Relaxed structures from a DFT study of an adlayer of (CH3)3CN on Si-terminated Mo3Si(110)

They can include metastable forms and reference structures, such as a clean host or a free molecule. Learned potentials proposed many of the starting structures, and made any amorphous part.

A slab (C40H90Mo72N10Si36), relaxed in rev-vdW-DF2 with the first 48 atoms held:
248
Lattice="14.6733 0 0 -4.8911 13.8341 0 0 0 25" pbc="T T F"
Si 7.337 0 6
Si 3.261 1.153 6
Si -0.815 2.306 6
Si 9.782 3.459 6
Si 5.706 4.611 6
Si 1.63 5.764 6
Si -2.446 6.917 6
Si 8.152 8.07 6
Si 4.076 9.223 6
Si 0 10.376 6
Si -4.076 11.528 6
Si 6.522 12.681 6
Mo 0.815 0.288 6.865
Mo 9.782 0.865 6.865
Mo 7.337 2.594 6.865
Mo 1.63 3.17 6.865
Mo -0.815 4.9 6.865
Mo 8.152 5.476 6.865
Mo 5.706 7.205 6.865
Mo 0 7.782 6.865
Mo -2.446 9.511 6.865
Mo 6.521 10.087 6.865
Mo 4.076 11.817 6.865
Mo -1.63 12.393 6.865
Mo 5.299 0.576 7.729
Mo 12.635 0.576 7.729
Mo 4.484 2.882 7.729
Mo 11.82 2.882 7.729
Mo 3.668 5.188 7.729
Mo 11.005 5.188 7.729
Mo 2.853 7.493 7.729
Mo 10.19 7.493 7.729
Mo 2.038 9.799 7.729
Mo 9.375 9.799 7.729
Mo 1.223 12.105 7.729
Mo 8.559 12.105 7.729
Mo 8.152 0.288 8.594
Mo 2.446 0.865 8.594
Mo 0 2.594 8.594
Mo 8.967 3.17 8.594
Mo 6.522 4.9 8.594
Mo 0.815 5.476 8.594
Mo -1.63 7.205 8.594
Mo 7.337 7.782 8.594
Mo 4.891 9.511 8.594
Mo -0.815 10.087 8.594
Mo -3.261 11.817 8.594
Mo 5.706 12.393 8.594
Si 0.011 0.007 9.422
Si 10.603 1.145 9.442
Si 6.532 2.317 9.43
Si 2.465 3.474 9.438
Si 7.352 10.375 9.431
Si 3.285 11.537 9.417
Si -1.62 4.639 9.478
Si 8.955 5.737 9.458
Si 4.956 6.897 9.457
Si 0.815 8.071 9.459
Si -3.223 9.25 9.467
Si -0.836 12.678 9.454
Mo 2.537 6.095 10.245
Mo 9.08 8.373 10.23
Mo 4.177 1.514 10.296
Mo 12.93 2.018 10.34
Mo 4.805 4.243 10.343
Mo 3.212 8.911 10.331
Mo 0.897 10.706 10.273
Mo 9.683 11.209 10.31
Mo 7.455 12.969 10.28
Mo 1.551 13.495 10.335
Mo 10.73 3.744 10.392
Mo 11.367 6.561 10.352
Mo 8.555 1.685 11.101
Mo 1.246 1.773 11.087
Mo 0.406 4.042 11.103
Mo -1.198 8.691 11.12
Mo -2.841 13.29 11.103
Mo 4.537 13.258 11.139
Mo 7.747 4.028 11.157
Mo 6.195 8.684 11.168
Mo 5.339 10.926 11.15
Mo 6.99 6.329 11.308
Mo -0.346 6.387 11.342
Mo -2.073 11.004 11.302
Mo 4.268 6.647 12.024
Mo 2.628 11.18 12.045
Mo 5.843 1.932 12.135
Mo 10.682 9.046 12.134
Mo 9.058 13.682 12.076
Mo 9.74 6.033 12.164
Mo 1.581 8.438 12.178
Mo -0.081 13.014 12.185
Mo 11.452 1.401 12.295
Mo 12.129 4.35 12.498
Si 3.271 1.21 12.618
Si -0.778 2.467 12.646
Si 2.002 5.552 12.607
Si 8.326 8.213 12.566
Si 0.075 10.458 12.59
Si 6.562 12.678 12.622
Si 9.675 3.432 12.668
Si 5.428 4.361 12.745
Si -2.472 7.033 12.663
Si 4.149 9.117 12.745
Si 10.155 11.569 12.705
Si 2.52 13.704 12.682
N 5.931 5.99 13.222
N 0.804 6.71 13.186
Mo 7.828 10.624 13.218
N -3.112 10.693 13.298
Mo 3.165 3.525 13.505
N 6.065 0.335 13.733
N 13.401 1.152 13.695
N 2.821 9.759 13.728
N 10.872 2.818 13.821
N 11.315 5.999 13.802
H -2.491 13.107 13.986
H -4.171 13.598 14.247
H 9.785 0.32 14.372
H 1.371 1.405 14.431
H -1.167 5.245 14.402
H 3.83 12.128 14.431
H -0.998 12.254 14.394
H 8.415 2.013 14.476
H 6.675 2.598 14.519
H 0.446 4.519 14.524
H 8.075 7.107 14.475
C 0.49 6.63 14.628
H -1.255 7.889 14.555
H 6.765 8.306 14.562
H 11.308 8.456 14.625
H 7.389 4.522 14.692
C 6.139 6.253 14.686
H 0.311 8.697 14.683
H -1.01 9.909 14.733
C -2.759 11.077 14.721
H 1.365 11.943 14.721
C -2.052 12.403 14.689
H 9.022 5.507 14.795
H 11.478 0.349 14.851
C 0.743 0.639 14.903
C -0.192 5.323 14.905
C 7.117 7.349 14.945
H 2.418 7.461 14.929
H 4.389 7.489 14.866
H 9.599 8.112 14.868
H 4.934 10.834 14.859
C -0.272 7.84 15.036
N 7.549 10.462 14.975
C 10.489 0.71 15.118
C 13.989 1.099 15.087
C 2.816 10.345 15.117
H 0.686 10.362 15.116
C 6.12 0.636 15.222
C 10.417 2.235 15.157
H 5.068 2.492 15.205
H 8.745 3.604 15.17
H 4.127 5.764 15.198
C 10.932 6.399 15.212
C 10.6 7.887 15.243
C 3.997 11.319 15.157
C 6.095 2.139 15.324
C 8.946 2.545 15.271
N 2.991 3.475 15.291
C 6.621 4.972 15.322
H 2.322 5.721 15.277
C 4.818 6.597 15.337
C 1.493 11.056 15.346
H 9.986 11.973 15.288
H 8.243 0.093 15.393
H 13.209 3.115 15.353
H 5.778 4.288 15.384
C 1.806 6.675 15.371
C -1.789 10.172 15.444
H 8.237 12.984 15.416
H 4.006 0.543 15.494
H 0.297 2.964 15.473
H 10.098 10.237 15.517
C 9.695 5.64 15.648
C 10.661 11.167 15.582
C -0.653 2.486 15.724
H 5.49 9.15 15.712
H -2.071 12.827 15.696
H 1.188 0.355 15.858
H -2.23 9.273 15.869
C 7.331 0.078 15.982
C 13.362 0.055 15.992
C 4.904 0.171 15.993
H -0.346 5.182 15.978
H 7.296 7.43 16.021
H 10.219 0.302 16.107
H 9.952 4.668 16.055
H -0.381 7.918 16.127
H -0.035 12.921 16.108
H 8.56 2.223 16.242
H 4.126 11.759 16.155
H 6.493 2.482 16.287
H 11.568 3.702 16.334
H 7.018 5.125 16.34
H 12.385 5.165 16.322
C 11.96 6.168 16.335
H -1.896 6.886 16.326
H 10.669 8.257 16.276
H 3.61 8.58 16.251
C 2.87 9.374 16.317
H -1.327 10.732 16.272
H 2.276 12.898 16.329
C 11.107 2.725 16.448
H 9.165 6.197 16.435
H 4.95 6.778 16.416
H 1.644 6.893 16.433
C 7.242 10.289 16.428
H 1.381 11.315 16.409
H 12.462 0.375 16.514
H 1.887 8.925 16.483
C 5.946 9.463 16.647
H -3.709 11.338 16.63
H 6.323 12.274 16.589
H 2.855 1.196 16.757
H 11.875 2.041 16.804
H -0.722 2.439 16.823
C 2.927 3.397 16.788
H 8.646 8.629 16.805
H 9.207 13.624 16.767
H 7.492 0.689 16.883
H 1.019 4.495 16.93
H 4.954 0.609 17.003
H 4.756 4.569 17.126
H 1.315 1.97 17.183
H 10.354 2.802 17.248
H 6.142 8.562 17.244
C 8.363 9.595 17.232
H 3.096 9.976 17.21
H 5.214 10.059 17.195
C 7.005 11.627 17.151
C 2.402 2.033 17.282
H 11.424 6.291 17.29
H 9.254 10.219 17.331
H 7.942 12.149 17.347
H 4.976 2.815 17.379
C 1.985 4.438 17.432
C 4.282 3.65 17.483
H 2.442 5.43 17.469
H 6.546 11.404 18.127
H 7.972 9.415 18.245
H 2.646 1.941 18.352
H 1.809 4.115 18.469
H 4.08 3.776 18.558

A slab (Mo72Si36), relaxed in rev-vdW-DF2 with the first 48 atoms held:
108
Lattice="14.6733 0 0 -4.8911 13.8341 0 0 0 25" pbc="T T F"
Si 7.337 0 6
Si 3.261 1.153 6
Si -0.815 2.306 6
Si 9.782 3.459 6
Si 5.706 4.611 6
Si 1.63 5.764 6
Si -2.446 6.917 6
Si 8.152 8.07 6
Si 4.076 9.223 6
Si 0 10.376 6
Si -4.076 11.528 6
Si 6.522 12.681 6
Mo 0.815 0.288 6.865
Mo 9.782 0.865 6.865
Mo 7.337 2.594 6.865
Mo 1.63 3.17 6.865
Mo -0.815 4.9 6.865
Mo 8.152 5.476 6.865
Mo 5.706 7.205 6.865
Mo 0 7.782 6.865
Mo -2.446 9.511 6.865
Mo 6.521 10.087 6.865
Mo 4.076 11.817 6.865
Mo -1.63 12.393 6.865
Mo 5.299 0.576 7.729
Mo 12.635 0.576 7.729
Mo 4.484 2.882 7.729
Mo 11.82 2.882 7.729
Mo 3.668 5.188 7.729
Mo 11.005 5.188 7.729
Mo 2.853 7.493 7.729
Mo 10.19 7.493 7.729
Mo 2.038 9.799 7.729
Mo 9.375 9.799 7.729
Mo 1.223 12.105 7.729
Mo 8.559 12.105 7.729
Mo 8.152 0.288 8.594
Mo 2.446 0.865 8.594
Mo 0 2.594 8.594
Mo 8.967 3.17 8.594
Mo 6.522 4.9 8.594
Mo 0.815 5.476 8.594
Mo -1.63 7.205 8.594
Mo 7.337 7.782 8.594
Mo 4.891 9.511 8.594
Mo -0.815 10.087 8.594
Mo -3.261 11.817 8.594
Mo 5.706 12.393 8.594
Si 0.015 0.005 9.436
Si 10.582 1.148 9.436
Si 6.537 2.311 9.436
Si 2.43 3.454 9.436
Si -1.615 4.617 9.436
Si 8.951 5.759 9.436
Si 4.907 6.922 9.436
Si 0.799 8.065 9.436
Si -3.245 9.228 9.436
Si 7.321 10.37 9.436
Si 3.277 11.534 9.436
Si -0.831 12.676 9.436
Mo 4.172 1.476 10.318
Mo 12.947 1.983 10.318
Mo 10.694 3.781 10.318
Mo 4.795 4.288 10.318
Mo 2.542 6.087 10.318
Mo 11.316 6.594 10.318
Mo 9.063 8.393 10.318
Mo 3.164 8.9 10.318
Mo 0.912 10.699 10.318
Mo 9.686 11.206 10.318
Mo 7.433 13.004 10.318
Mo 1.534 13.511 10.318
Mo 1.223 1.729 11.161
Mo 8.559 1.729 11.162
Mo 0.408 4.035 11.162
Mo 7.744 4.035 11.161
Mo -0.407 6.341 11.162
Mo 6.929 6.34 11.162
Mo -1.223 8.646 11.162
Mo 6.114 8.646 11.162
Mo -2.038 10.952 11.161
Mo 5.299 10.952 11.162
Mo -2.853 13.258 11.162
Mo 4.484 13.258 11.161
Mo 11.34 1.415 12.109
Mo 5.779 2.044 12.109
Mo 3.188 3.721 12.109
Mo 12.3 4.349 12.109
Mo 9.71 6.027 12.11
Mo 4.148 6.655 12.11
Mo 1.557 8.333 12.109
Mo 10.67 8.961 12.109
Mo 8.08 10.639 12.11
Mo 2.518 11.266 12.109
Mo -0.073 12.944 12.109
Mo 9.039 13.572 12.109
Si 3.339 1.181 12.687
Si 13.78 2.278 12.687
Si 9.86 3.486 12.687
Si 5.628 4.584 12.687
Si 1.708 5.792 12.687
Si 12.15 6.889 12.687
Si 8.23 8.098 12.687
Si 3.997 9.195 12.687
Si 0.078 10.404 12.687
Si 10.519 11.501 12.687
Si 6.6 12.709 12.687
Si 2.367 13.806 12.687
